Relaxed surfaces of Ca3MgNaRu2Si2 (P4/nmm)

Miller indices refer to the conventional cell with roughly a = 4.2 Å, c = 25.4 Å. A slab's termination, or an adsorbate's site, needn't be the most stable one. Unless it was free, the lattice is the bulk crystal's, which may come from another functional.

A (213) slab (36 Ca, 12 Mg, 12 Na, 24 Ru and 24 Si atoms), relaxed in r2SCAN+rVV10 with the first 44 atoms held:
108
Lattice="9.4031 0 0 -1.8806 25.9361 0 0 0 25.6855" pbc="T T F"
Ru 1.41 5.366 10.749
Ca 3.291 0.805 10.802
Na 2.351 13.982 10.755
Ca -1.41 22.278 10.833
Ca 6.112 3.286 11.212
Ca -0.47 7.749 11.181
Na 5.172 16.045 11.259
Ru 6.112 24.661 11.265
Si 1.41 23.578 11.507
Ru 4.231 5.57 11.667
Mg 2.351 9.819 11.683
Ca 7.993 18.562 11.661
Si 6.112 0.013 11.942
Si 8.933 4.487 11.908
Ca 5.172 11.874 12.188
Mg 1.41 20.617 12.167
Ru -0.47 24.866 12.183
Si 2.351 6.858 12.343
Ca 8.933 1.214 12.638
Ru 7.052 5.775 12.584
Na 7.993 14.391 12.591
Ca 4.231 22.687 12.669
Ca 2.351 3.695 13.048
Ca 5.172 8.158 13.017
Na 1.41 16.454 13.095
Ru 2.351 25.07 13.101
Si 7.052 23.987 13.342
Ru 0.47 5.979 13.502
Mg 7.993 10.229 13.519
Ca 4.231 18.971 13.497
Si 5.172 4.896 13.744
Si 2.351 0.422 13.777
Ca 1.41 12.283 14.024
Mg 7.052 21.026 14.002
Ru 5.172 25.275 14.019
Si 7.993 7.267 14.179
Ru 3.291 6.184 14.42
Na 4.231 14.8 14.426
Ca 5.172 1.623 14.473
Ca 0.47 23.096 14.504
Ca 7.993 4.104 14.884
Ca 1.41 8.567 14.852
Na 7.052 16.863 14.93
Ru -1.41 25.479 14.937
Ca 4.181 2.444 7.507
Ca 6.996 6.684 7.641
Na 3.072 15.208 7.584
Ru 4.341 23.871 7.794
Si -0.548 22.725 8.006
Ru 2.561 4.871 8.177
Si 6.936 3.587 8.317
Mg 0.386 8.949 8.308
Ca 5.972 17.911 8.269
Si 2.452 25.14 8.299
Mg -0.577 19.945 8.638
Ru 7.006 23.937 8.616
Si 0.553 6.074 8.68
Ca 3.219 11.138 8.698
Ca 7.125 0.377 8.804
Na 6.106 13.588 8.842
Ru 5.123 4.897 8.947
Ca 2.394 21.999 8.863
Ca 0.55 2.971 8.996
Na -0.423 15.729 9.243
Ca 3.34 7.359 9.397
Ru 0.517 24.277 9.363
Ru 8.025 5.115 9.764
Si 5.159 23.072 9.787
Mg 6.233 9.441 9.858
Ca 2.347 18.193 9.966
Si -1.417 25.518 10.046
Si 3.269 3.97 10.161
Ca -0.43 11.546 10.436
Mg 5.185 20.301 10.431
Ru 3.299 24.458 10.377
Si 6.122 6.433 10.494
Ca 0.43 19.299 15.25
Si 3.281 24.412 15.191
Ru 6.104 6.388 15.308
Mg 4.218 10.545 15.255
Si 8.015 0.939 15.525
Si 1.417 5.327 15.64
Ca 7.056 12.652 15.719
Mg 3.17 21.404 15.828
Si 4.244 7.774 15.898
Ru 1.378 25.73 15.922
Ru 8.886 6.568 16.322
Ca 6.063 23.486 16.288
Na 0.423 15.116 16.443
Ru 6.161 0.012 16.739
Ca 1.33 1.938 16.69
Ca 7.009 8.846 16.822
Na 3.297 17.257 16.844
Ca 4.158 4.532 16.881
Mg 0.577 10.9 17.047
Ca 6.184 19.707 16.987
Si -0.553 24.771 17.006
Ru 2.397 6.908 17.07
Si 4.348 1.322 17.368
Si 6.951 5.705 17.387
Ca 3.432 12.934 17.417
Mg -0.386 21.896 17.378
Ru 8.723 0.038 17.508
Si 0.548 8.12 17.68
Ru 5.063 6.974 17.891
Ca 2.407 24.161 18.044
Na 6.331 15.638 18.101
Ca 7.103 2.465 18.179

A (113) slab (36 Ca, 12 Mg, 12 Na, 24 Ru and 24 Si atoms), relaxed in r2SCAN+rVV10:
108
Lattice="5.947 0 0 2.9735 26.8407 0 0 0 31.7222" pbc="T T F"
Si 5.947 3.677 7.751
Na 5.947 13.386 7.84
Ca 2.974 4.587 7.937
Si 5.947 23.288 8.243
Ca 2.974 24.177 8.221
Ru 1.516 2.163 8.632
Ru 4.431 2.163 8.632
Mg 5.947 6.377 8.787
Ca 2.974 15.469 8.906
Ca 5.947 26.464 8.978
Ru 4.421 21.836 9.239
Ru 7.473 21.836 9.239
Ca 2.974 8.188 9.429
Mg 5.947 17.34 9.432
Si 5.947 0.572 9.483
Ca 2.974 19.254 9.767
Na 5.947 10.379 9.858
Si 5.947 20.262 10.133
Si 2.974 2.696 10.393
Na 2.974 12.189 10.481
Ca 5.947 3.645 10.786
Si 2.974 22.43 10.99
Ru 1.485 1.06 11.305
Ru 4.462 1.06 11.305
Ca 5.947 23.308 11.258
Mg 2.974 5.454 11.401
Ca 5.947 14.545 11.419
Ru 4.466 20.787 11.948
Ru 7.428 20.787 11.948
Ca 2.974 25.44 11.96
Ca 5.947 7.29 12.073
Mg 2.974 16.467 12.067
Si 5.947 26.388 12.342
Ca 5.947 18.234 12.665
Na 2.974 9.533 12.819
Si 2.974 19.272 12.999
Si 5.947 1.602 13.083
Na 5.947 11.315 13.317
Ca 2.974 2.669 13.481
Si 5.947 21.337 13.72
Ca 2.974 22.317 14.048
Ru 1.493 0.079 14.126
Ru 4.454 0.079 14.126
Ca 2.974 13.621 14.108
Mg 5.947 4.496 14.2
Ca 2.974 6.297 14.82
Mg 5.947 15.432 14.822
Ru 4.456 19.819 14.78
Ru 7.438 19.819 14.78
Ca 5.947 24.443 14.843
Si 2.974 25.399 15.17
Ca 2.974 17.245 15.469
Na 5.947 8.54 15.58
Si 5.947 18.285 15.822
Si 2.974 0.65 15.9
Na 2.974 10.395 16.142
Ca 5.947 1.69 16.253
Si 2.974 20.377 16.552
Mg 2.974 3.503 16.901
Ca 5.947 12.637 16.902
Ca 5.947 21.332 16.879
Ru 4.456 25.956 16.942
Ru 7.438 25.956 16.942
Mg 2.974 14.439 17.522
Ca 5.947 5.314 17.614
Ru 4.466 18.856 17.596
Ru 7.428 18.856 17.596
Ca 2.974 23.459 17.674
Si 5.947 24.438 18.002
Ca 5.947 16.265 18.242
Na 2.974 7.619 18.405
Si 2.974 17.332 18.639
Si 2.974 26.504 18.723
Na 5.947 9.402 18.903
Ca 2.974 0.7 19.057
Si 5.947 19.388 19.38
Ca 2.974 11.645 19.649
Mg 5.947 2.468 19.655
Ca 2.974 20.335 19.762
Ru 4.466 24.988 19.775
Ru 7.428 24.988 19.775
Ca 2.974 4.39 20.303
Mg 5.947 13.48 20.321
Ru 4.458 17.875 20.418
Ru 7.436 17.875 20.418
Ca 5.947 22.467 20.465
Si 2.974 23.345 20.732
Ca 2.974 15.29 20.936
Na 5.947 6.746 21.242
Si 5.947 16.239 21.329
Si 5.947 25.513 21.589
Na 2.974 8.556 21.864
Ca 2.974 26.521 21.955
Si 2.974 18.363 22.239
Mg 2.974 1.594 22.29
Ca 5.947 10.747 22.294
Ru 4.421 23.939 22.483
Ru 7.473 23.939 22.483
Ca 5.947 19.312 22.744
Ca 5.947 3.466 22.816
Mg 2.974 12.558 22.936
Ru 4.49 16.772 23.09
Ru 7.404 16.772 23.09
Ca 2.974 21.598 23.501
Si 5.947 22.487 23.48
Ca 5.947 14.348 23.785
Na 2.974 5.549 23.882
Si 2.974 15.257 23.972

A (213) slab (36 Ca, 12 Mg, 12 Na, 24 Ru and 24 Si atoms), relaxed in r2SCAN+rVV10 with the first 38 atoms held:
108
Lattice="9.4031 0 0 -1.8806 25.9361 0 0 0 25.9997" pbc="T T F"
Si 3.291 4.078 11.147
Si -1.41 25.54 11.181
Ca -0.47 11.465 11.428
Mg 5.172 20.207 11.406
Ru 3.291 24.457 11.423
Si 6.112 6.449 11.582
Ru 1.41 5.366 11.824
Na 2.351 13.982 11.83
Ca 3.291 0.805 11.877
Ca -1.41 22.278 11.908
Ca 6.112 3.286 12.287
Ca -0.47 7.749 12.256
Na 5.172 16.045 12.334
Ru 6.112 24.661 12.34
Si 1.41 23.578 12.582
Ru 4.231 5.57 12.742
Ca 7.993 18.562 12.736
Mg 2.351 9.819 12.758
Si 6.112 0.013 13.017
Si 8.933 4.487 12.983
Mg 1.41 20.617 13.242
Ca 5.172 11.874 13.263
Ru -0.47 24.866 13.258
Si 2.351 6.858 13.418
Ca 8.933 1.214 13.712
Ru 7.052 5.775 13.659
Na 7.993 14.391 13.666
Ca 4.231 22.687 13.744
Ca 2.351 3.695 14.123
Ca 5.172 8.158 14.092
Na 1.41 16.454 14.169
Ru 2.351 25.07 14.176
Si 7.052 23.987 14.417
Ru 0.47 5.979 14.577
Mg 7.993 10.229 14.594
Ca 4.231 18.971 14.572
Si 5.172 4.896 14.819
Si 2.351 0.422 14.852
Si 5.973 24.588 7.585
Ca -0.459 25.537 7.909
Si 4.077 5.63 8.025
Ru 1.529 23.556 7.979
Ca 6.895 10.676 8.136
Na 0.444 12.876 8.085
Ru 9.021 4.551 8.329
Mg 3.084 19.192 8.261
Ca 6.043 21.558 8.317
Ca 4.227 2.572 8.539
Ca 7.063 6.701 8.51
Na 3.143 15.496 8.542
Ru 4.176 23.822 8.726
Si -0.387 22.659 8.993
Ru 2.308 4.735 9.107
Mg 0.355 8.998 9.235
Ca 6.119 17.784 9.283
Si 7.134 3.62 9.351
Si 2.323 25.206 9.356
Ru 7.088 23.983 9.547
Mg -0.25 19.792 9.595
Si 0.462 6.107 9.778
Ca 3.298 11.153 9.812
Ru 5.209 4.909 9.94
Na 6.134 13.76 9.947
Ca 7.058 0.408 9.965
Ca 2.386 21.885 10.149
Na -0.322 15.703 10.33
Ca 0.509 2.832 10.382
Ca 3.294 7.336 10.463
Ru 0.455 24.255 10.516
Si 5.173 23.149 10.763
Ru 7.985 5.159 10.922
Mg 6.128 9.335 11.038
Ca 2.385 18.108 11.212
Ca 1.376 12.328 14.787
Mg 7.036 21.101 14.962
Ru 5.179 25.277 15.077
Si 7.992 7.287 15.237
Ru 3.306 6.181 15.483
Ca 0.467 23.1 15.537
Ca 5.133 1.668 15.617
Na 4.084 14.733 15.669
Ca 1.376 8.551 15.851
Ca 7.987 4.092 16.035
Na 7.03 16.676 16.053
Ru -1.447 25.528 16.059
Ca 0.463 19.283 16.188
Si 3.299 24.329 16.222
Mg 4.011 10.644 16.404
Ru 6.076 6.453 16.452
Si 7.911 0.88 16.649
Si 1.438 5.23 16.644
Ca 7.045 12.652 16.717
Mg 3.406 21.438 16.765
Ru 1.453 25.701 16.893
Si 4.148 7.777 17.007
Ru -0.415 6.614 17.273
Ca 1.415 1.928 17.461
Na 0.618 14.94 17.457
Ca 6.101 23.735 17.49
Ca 7.121 8.878 17.683
Mg 0.677 11.244 17.738
Ru 4.144 25.885 17.671
Na 3.317 17.56 17.915
Ca 6.269 19.76 17.863
Ru 2.232 6.88 18.021
Si -0.316 24.806 17.974
Ca 4.22 4.899 18.091
Si 7.192 5.848 18.415

A (203) slab (36 Ca, 12 Mg, 12 Na, 24 Ru and 24 Si atoms), relaxed in r2SCAN+rVV10 with the first 54 atoms held:
108
Lattice="4.2052 0 0 0 52.178 0 0 0 29.7357" pbc="T T F"
Ca 3.154 7.28 12.025
Mg 3.154 42.162 12.049
Ca 1.051 51.022 12.09
Si 3.154 25.924 12.336
Ca 1.051 17.928 12.511
Ru 3.154 0.912 12.605
Ru 1.051 27.001 12.605
Na 1.051 35.668 12.598
Si 3.154 45.106 12.782
Si 1.051 1.988 12.873
Na 3.154 11.426 13.058
Ru 3.154 20.094 13.051
Ca 3.154 29.166 13.144
Ru 1.051 46.183 13.051
Si 1.051 21.171 13.319
Mg 1.051 4.932 13.607
Ca 1.051 39.814 13.631
Ca 3.154 48.25 13.566
Mg 3.154 15.565 14.089
Ca 1.051 24.425 14.13
Ca 3.154 32.861 14.065
Si 3.154 51.504 14.377
Ru 1.051 0.403 14.645
Na 1.051 9.071 14.638
Ru 3.154 26.492 14.645
Ca 1.051 43.509 14.551
Si 3.154 18.509 14.822
Si 1.051 27.569 14.913
Ru 1.051 19.585 15.091
Na 3.154 37.007 15.098
Ru 3.154 45.674 15.091
Ca 3.154 2.569 15.184
Si 1.051 46.751 15.359
Ca 3.154 21.653 15.606
Mg 1.051 30.513 15.647
Ca 1.051 13.217 15.671
Ca 3.154 6.263 16.105
Mg 3.154 41.145 16.129
Ca 1.051 50.005 16.17
Si 3.154 24.907 16.417
Ca 1.051 16.912 16.591
Ru 1.051 25.984 16.685
Na 1.051 34.651 16.678
Ru 3.154 52.073 16.685
Si 3.154 44.089 16.863
Si 1.051 0.972 16.953
Na 3.154 10.409 17.138
Ru 3.154 19.077 17.131
Ru 1.051 45.166 17.131
Ca 3.154 28.149 17.225
Si 1.051 20.154 17.399
Ca 3.154 47.234 17.646
Mg 1.051 3.916 17.687
Ca 1.051 38.798 17.711
Ca 1.051 15.298 7.86
Mg 3.154 43.344 8.176
Ca 1.051 19.192 8.452
Si 3.154 46.104 8.757
Na 3.154 12.402 8.911
Ru 1.051 47.126 9.026
Ru 3.154 21.282 9.08
Si 1.051 22.308 9.324
Ca 3.154 49.253 9.315
Ca 1.051 40.903 9.603
Ca 1.051 25.583 9.9
Mg 3.154 16.734 10.08
Si 3.154 0.291 10.318
Ca 1.051 44.551 10.531
Ru 1.051 1.308 10.602
Na 1.051 10.094 10.562
Si 3.154 19.576 10.727
Ru 3.154 27.58 10.654
Si 1.051 28.62 10.882
Ca 3.154 3.434 11.05
Ru 1.051 20.658 11.026
Na 3.154 38.083 10.986
Ru 3.154 46.726 11.031
Si 1.051 47.814 11.273
Ca 3.154 22.756 11.547
Ca 1.051 14.219 11.583
Mg 1.051 31.388 11.672
Mg 3.154 14.69 18.064
Ca 1.051 23.322 18.188
Ca 3.154 31.859 18.153
Si 3.154 50.442 18.462
Na 1.051 7.995 18.749
Ru 3.154 25.419 18.709
Ca 1.051 42.644 18.686
Ru 1.051 51.53 18.705
Si 3.154 17.457 18.854
Si 1.051 26.502 19.008
Ru 1.051 18.498 19.082
Ru 3.154 44.77 19.134
Ca 3.154 1.527 19.205
Na 3.154 35.984 19.174
Si 1.051 45.786 19.418
Mg 1.051 29.344 19.655
Ca 3.154 20.494 19.835
Ca 3.154 5.174 20.133
Si 3.154 23.77 20.412
Ca 1.051 49.003 20.42
Ru 1.051 24.796 20.656
Ru 3.154 51.13 20.709
Na 1.051 33.676 20.825
Si 1.051 52.152 20.979
Ca 3.154 26.886 21.283
Mg 1.051 2.734 21.56
Ca 3.154 30.78 21.876

A (203) slab (36 Ca, 12 Mg, 12 Na, 24 Ru and 24 Si atoms), relaxed in r2SCAN+rVV10 with the first 66 atoms held:
108
Lattice="4.2052 0 0 0 52.178 0 0 0 30.8593" pbc="T T F"
Si 3.154 51.504 11.878
Ru 1.051 0.403 12.146
Na 1.051 9.071 12.139
Ru 3.154 26.492 12.146
Ca 1.051 43.509 12.053
Si 3.154 18.509 12.324
Si 1.051 27.569 12.415
Ru 1.051 19.585 12.592
Na 3.154 37.007 12.599
Ru 3.154 45.674 12.592
Ca 3.154 2.569 12.686
Si 1.051 46.751 12.861
Ca 3.154 21.653 13.107
Mg 1.051 30.513 13.148
Ca 1.051 13.217 13.172
Ca 3.154 6.263 13.607
Mg 3.154 41.145 13.631
Ca 1.051 50.005 13.671
Si 3.154 24.907 13.918
Ca 1.051 16.912 14.093
Ru 1.051 25.984 14.187
Na 1.051 34.651 14.179
Ru 3.154 52.073 14.187
Si 3.154 44.089 14.364
Si 1.051 0.972 14.455
Na 3.154 10.409 14.64
Ru 3.154 19.077 14.632
Ru 1.051 45.166 14.632
Ca 3.154 28.149 14.726
Si 1.051 20.154 14.901
Ca 3.154 47.234 15.148
Mg 1.051 3.916 15.188
Ca 1.051 38.798 15.213
Ca 3.154 31.844 15.647
Mg 3.154 14.548 15.671
Ca 1.051 23.408 15.712
Si 3.154 50.488 15.958
Ca 1.051 42.492 16.133
Na 1.051 8.054 16.22
Ru 3.154 25.476 16.227
Ru 1.051 51.565 16.227
Si 3.154 17.492 16.404
Si 1.051 26.552 16.495
Ru 1.051 18.569 16.673
Na 3.154 35.99 16.68
Ru 3.154 44.658 16.673
Ca 3.154 1.552 16.766
Si 1.051 45.735 16.941
Ca 3.154 20.636 17.188
Mg 1.051 29.496 17.229
Ca 1.051 12.2 17.253
Ca 3.154 5.247 17.687
Mg 3.154 40.129 17.711
Ca 1.051 48.989 17.752
Si 3.154 23.89 17.999
Ca 1.051 15.895 18.173
Ru 1.051 24.967 18.267
Na 1.051 33.635 18.26
Ru 3.154 51.056 18.267
Si 3.154 43.073 18.445
Si 1.051 52.133 18.535
Na 3.154 9.393 18.72
Ru 3.154 18.06 18.713
Ru 1.051 44.149 18.713
Ca 3.154 27.133 18.807
Si 1.051 19.137 18.981
Mg 3.154 16.748 7.721
Si 3.154 19.505 8.296
Ru 1.051 20.523 8.566
Ca 3.154 22.646 8.839
Ca 1.051 14.318 9.173
Mg 3.154 42.298 9.733
Si 3.154 25.856 9.867
Na 1.051 35.789 9.98
Ca 1.051 17.953 10.074
Ru 1.051 26.877 10.145
Si 3.154 45.08 10.308
Na 3.154 11.482 10.528
Ru 3.154 20.126 10.571
Ca 3.154 29.013 10.597
Ru 1.051 46.101 10.599
Si 1.051 21.212 10.81
Ca 3.154 48.217 10.894
Ca 1.051 39.801 11.148
Mg 3.154 15.591 11.631
Ca 1.051 24.382 11.608
Ca 3.154 32.876 11.729
Ca 1.051 37.765 19.13
Mg 1.051 2.873 19.229
Ca 3.154 46.259 19.251
Ca 3.154 30.841 19.712
Ca 1.051 22.425 19.966
Si 3.154 49.43 20.049
Na 1.051 6.982 20.331
Ru 3.154 24.541 20.261
Ca 1.051 41.629 20.262
Ru 1.051 50.515 20.288
Si 1.051 25.562 20.552
Ru 3.154 43.764 20.714
Ca 3.154 0.511 20.785
Na 3.154 34.853 20.879
Si 1.051 44.786 20.993
Mg 1.051 28.343 21.126
Ca 3.154 4.145 21.686
Ca 1.051 47.996 22.02
Ru 3.154 50.118 22.294
Si 1.051 51.137 22.564
Mg 1.051 1.716 23.138

A (201) slab (30 Ca, 10 Mg, 10 Na, 20 Ru and 20 Si atoms), relaxed in r2SCAN+rVV10 with the first 36 atoms held:
90
Lattice="4.2052 0 0 0 50.8043 0 0 0 25.3393" pbc="T T F"
Ca 1.051 25.955 10.671
Si 3.154 1.571 10.755
Ru 1.051 2.677 10.847
Ru 3.154 28.079 10.847
Si 1.051 29.185 10.939
Ca 3.154 4.901 11.032
Mg 1.051 32.208 11.19
Ca 3.154 8.695 11.347
Na 1.051 36.459 11.543
Na 3.154 12.953 11.701
Ca 1.051 40.717 11.897
Mg 3.154 17.204 12.054
Ca 1.051 44.511 12.212
Si 3.154 20.227 12.305
Ru 1.051 21.333 12.397
Ru 3.154 46.735 12.397
Si 1.051 47.841 12.489
Ca 3.154 23.457 12.573
Ca 1.051 0.379 12.766
Ru 3.154 2.503 12.943
Si 3.154 26.799 12.851
Ru 1.051 27.905 12.943
Si 1.051 3.609 13.034
Ca 3.154 30.129 13.127
Mg 1.051 6.632 13.286
Ca 3.154 33.923 13.442
Na 1.051 10.882 13.639
Na 3.154 38.182 13.796
Ca 1.051 15.141 13.992
Mg 3.154 42.432 14.149
Ca 1.051 18.935 14.307
Si 3.154 45.455 14.4
Ru 3.154 21.159 14.492
Ru 1.051 46.561 14.492
Si 1.051 22.265 14.584
Ca 3.154 48.685 14.669
Na 3.154 14.28 7.113
Ca 1.051 45.094 8.012
Mg 3.154 17.619 8.107
Ca 1.051 41.124 8.063
Si 3.154 20.503 8.189
Ca 3.154 23.723 8.21
Ru 1.051 21.566 8.283
Ru 3.154 47.268 8.299
Ca 1.051 0.847 8.399
Si 1.051 48.323 8.365
Si 3.154 27.094 8.692
Ru 3.154 2.934 8.839
Ru 1.051 28.147 8.816
Si 1.051 4.006 8.89
Ca 3.154 30.336 8.926
Na 1.051 11.236 9.069
Mg 1.051 6.871 9.19
Ca 3.154 34.272 9.473
Na 3.154 38.298 9.458
Ca 1.051 15.447 9.953
Mg 3.154 42.919 9.987
Ca 1.051 19.295 10.204
Si 3.154 45.85 10.188
Ru 3.154 21.532 10.317
Ru 1.051 46.964 10.307
Si 1.051 22.643 10.365
Ca 3.154 49.127 10.497
Ca 1.051 25.513 14.843
Si 3.154 1.193 14.974
Ru 1.051 2.304 15.022
Ru 3.154 27.676 15.032
Ca 3.154 4.541 15.135
Si 1.051 28.79 15.151
Ca 3.154 8.389 15.386
Mg 1.051 31.721 15.352
Na 1.051 36.342 15.882
Ca 1.051 40.368 15.866
Mg 3.154 16.965 16.149
Na 3.154 12.6 16.271
Si 3.154 19.83 16.45
Ca 1.051 44.304 16.413
Ru 1.051 20.902 16.5
Ru 3.154 46.493 16.523
Si 1.051 47.546 16.647
Ca 3.154 22.989 16.941
Si 3.154 26.317 16.974
Ru 1.051 27.373 17.041
Ca 1.051 0.113 17.129
Ru 3.154 2.27 17.057
Si 1.051 3.333 17.15
Mg 1.051 6.216 17.232
Ca 3.154 29.546 17.328
Ca 3.154 33.516 17.277
Na 1.051 9.556 18.226

A (201) slab (30 Ca, 10 Mg, 10 Na, 20 Ru and 20 Si atoms), relaxed in r2SCAN+rVV10 with the first 36 atoms held:
90
Lattice="4.2052 0 0 0 50.8043 0 0 0 25.6544" pbc="T T F"
Ca 1.051 0.727 10.828
Si 3.154 27.147 10.913
Ru 3.154 2.851 11.005
Ru 1.051 28.253 11.005
Si 1.051 3.957 11.097
Ca 3.154 30.477 11.189
Mg 1.051 6.98 11.348
Ca 3.154 34.271 11.505
Na 1.051 11.23 11.701
Na 3.154 38.53 11.858
Ca 1.051 15.489 12.054
Mg 3.154 42.78 12.211
Ca 1.051 19.283 12.37
Si 3.154 45.804 12.462
Ru 3.154 21.507 12.554
Si 1.051 22.613 12.646
Ru 1.051 46.909 12.554
Ca 3.154 49.033 12.731
Ca 1.051 25.955 12.924
Si 3.154 1.571 13.008
Ru 1.051 2.677 13.1
Ru 3.154 28.079 13.1
Si 1.051 29.185 13.192
Ca 3.154 4.901 13.285
Mg 1.051 32.208 13.443
Ca 3.154 8.695 13.6
Na 1.051 36.459 13.796
Na 3.154 12.953 13.954
Ca 1.051 40.717 14.15
Mg 3.154 17.204 14.307
Ca 1.051 44.511 14.465
Si 3.154 20.227 14.558
Ru 1.051 21.333 14.65
Ru 3.154 46.735 14.65
Si 1.051 47.841 14.742
Ca 3.154 23.457 14.826
Na 1.051 11.732 7.415
Ca 1.051 15.778 8.17
Ca 1.051 19.832 8.177
Mg 3.154 43.31 8.23
Si 3.154 46.135 8.336
Ru 1.051 47.197 8.443
Ca 3.154 49.338 8.364
Ru 3.154 22.01 8.453
Si 1.051 23.066 8.519
Ca 1.051 26.421 8.565
Si 3.154 1.868 8.849
Ru 1.051 2.921 8.972
Ru 3.154 28.511 8.996
Si 1.051 29.582 9.046
Ca 3.154 5.103 9.08
Na 1.051 36.479 9.255
Mg 1.051 32.469 9.362
Ca 3.154 9.072 9.572
Na 3.154 13.197 9.835
Ca 1.051 41.061 9.994
Mg 3.154 17.646 10.125
Ca 1.051 44.887 10.341
Si 3.154 20.604 10.351
Ru 1.051 21.72 10.467
Ru 3.154 47.126 10.477
Si 1.051 48.237 10.539
Ca 3.154 23.886 10.647
Ca 1.051 0.298 15.008
Si 3.154 26.751 15.115
Ru 3.154 2.464 15.187
Ru 1.051 27.862 15.177
Si 1.051 3.58 15.303
Ca 3.154 30.101 15.314
Mg 1.051 6.538 15.53
Ca 3.154 33.927 15.66
Na 1.051 10.987 15.82
Ca 1.051 15.112 16.083
Mg 3.154 42.52 16.292
Na 3.154 38.509 16.4
Ca 1.051 19.081 16.574
Si 3.154 45.406 16.608
Ru 3.154 21.263 16.682
Ru 1.051 46.478 16.659
Si 1.051 22.316 16.805
Si 3.154 1.118 17.136
Ca 3.154 48.568 17.089
Ru 1.051 2.174 17.201
Ru 3.154 27.792 17.211
Ca 1.051 25.65 17.291
Si 1.051 28.853 17.319
Mg 1.051 31.679 17.425
Ca 3.154 4.352 17.478
Ca 3.154 8.406 17.485
Na 3.154 12.452 18.239

A (100) slab (18 Ca, 6 Mg, 6 Na, 12 Ru and 12 Si atoms), relaxed in r2SCAN+rVV10 with the first 18 atoms held:
54
Lattice="4.2052 0 0 0 25.315 0 0 0 25.533" pbc="T T F"
Si 1.051 2.187 11.715
Ru 3.154 3.297 11.715
Ca 1.051 5.529 11.715
Ca 1.051 9.336 11.715
Na 1.051 13.609 11.715
Mg 1.051 17.874 11.715
Si 1.051 20.908 11.715
Ru 3.154 22.018 11.715
Ca 1.051 24.149 11.715
Ca 3.154 1.166 13.818
Ru 1.051 3.297 13.818
Si 3.154 4.407 13.818
Mg 3.154 7.441 13.818
Na 3.154 11.706 13.818
Ca 3.154 15.979 13.818
Ca 3.154 19.786 13.818
Ru 1.051 22.018 13.818
Si 3.154 23.128 13.818
Na 1.051 14.1 7.17
Ca 1.051 24.019 7.314
Ca 1.051 5.322 7.483
Si 1.051 2.075 7.552
Ru 3.154 3.131 7.572
Si 1.051 20.823 7.581
Ru 3.154 21.884 7.582
Mg 1.051 17.928 7.74
Ca 1.051 9.348 7.812
Na 3.154 11.922 9.511
Ca 3.154 1.083 9.601
Ru 1.051 3.248 9.612
Si 3.154 4.369 9.59
Mg 3.154 7.335 9.624
Ru 1.051 22.026 9.621
Si 3.154 23.13 9.575
Ca 3.154 19.788 9.683
Ca 3.154 15.961 9.751
Ca 1.051 9.354 15.782
Ru 3.154 3.289 15.912
Ca 1.051 5.527 15.85
Mg 1.051 17.98 15.908
Si 1.051 20.946 15.943
Ru 3.154 22.067 15.921
Ca 1.051 24.232 15.932
Si 1.051 2.185 15.958
Na 1.051 13.393 16.022
Ca 3.154 15.967 17.721
Mg 3.154 7.387 17.793
Ru 1.051 3.431 17.951
Si 3.154 4.492 17.952
Ru 1.051 22.184 17.961
Si 3.154 23.24 17.981
Ca 3.154 19.993 18.05
Ca 3.154 1.296 18.219
Na 3.154 11.215 18.363

A (114) slab (24 Ca, 8 Mg, 8 Na, 16 Ru and 16 Si atoms), relaxed in r2SCAN+rVV10:
72
Lattice="5.947 0 0 0 27.9699 0 0 0 25.6517" pbc="T T F"
Ca 0 13.687 7.774
Si 2.974 21.536 7.978
Ca 0 22.431 8.061
Si 0 0.808 8.201
Na 2.974 8.709 8.286
Ca 2.974 1.677 8.469
Mg 2.974 15.548 8.572
Ru 1.448 19.999 8.827
Ru 4.499 19.999 8.827
Ru 1.507 27.175 8.936
Ru 4.44 27.175 8.936
Ca 2.974 24.628 9.025
Ca 0 17.387 9.129
Na 0 10.341 9.261
Mg 0 3.38 9.534
Si 2.974 18.357 9.588
Si 0 25.502 9.624
Ca 2.974 12.548 10.217
Ca 2.974 5.151 10.373
Si 0 20.436 10.627
Si 2.974 27.519 10.732
Na 0 7.282 10.968
Mg 0 14.407 10.993
Ca 2.974 21.285 10.983
Ca 0 0.456 11.212
Ru 1.497 18.73 11.44
Ru 4.45 18.73 11.44
Ru 1.481 25.807 11.485
Ru 4.466 25.807 11.485
Na 2.974 9.095 11.751
Ca 2.974 16.124 11.873
Ca 0 23.293 11.931
Mg 2.974 2.208 11.97
Si 0 17.128 12.336
Si 2.974 24.212 12.386
Ca 0 11.353 12.763
Ca 0 3.973 12.889
Si 2.974 19.084 13.266
Si 0 26.167 13.316
Mg 2.974 13.118 13.681
Ca 0 20.002 13.72
Ca 2.974 27.171 13.779
Na 2.974 6.23 13.9
Ru 1.481 17.489 14.166
Ru 4.466 17.489 14.166
Ru 1.497 24.565 14.212
Ru 4.45 24.565 14.212
Ca 0 14.87 14.44
Mg 0 0.919 14.659
Na 0 8.043 14.684
Ca 2.974 22.01 14.668
Si 2.974 15.776 14.919
Si 0 22.859 15.024
Ca 2.974 10.174 15.278
Ca 2.974 2.777 15.435
Si 0 17.793 16.027
Mg 0 11.945 16.118
Si 2.974 24.938 16.064
Na 0 4.985 16.39
Ca 0 25.908 16.523
Ca 2.974 18.667 16.626
Ru 1.507 16.12 16.716
Ru 4.44 16.12 16.716
Ru 1.448 23.297 16.825
Ru 4.499 23.297 16.825
Mg 2.974 27.748 17.079
Ca 2.974 13.649 17.183
Na 2.974 6.617 17.365
Si 0 14.517 17.451
Ca 0 20.864 17.591
Si 2.974 21.76 17.674
Ca 0 1.639 17.878
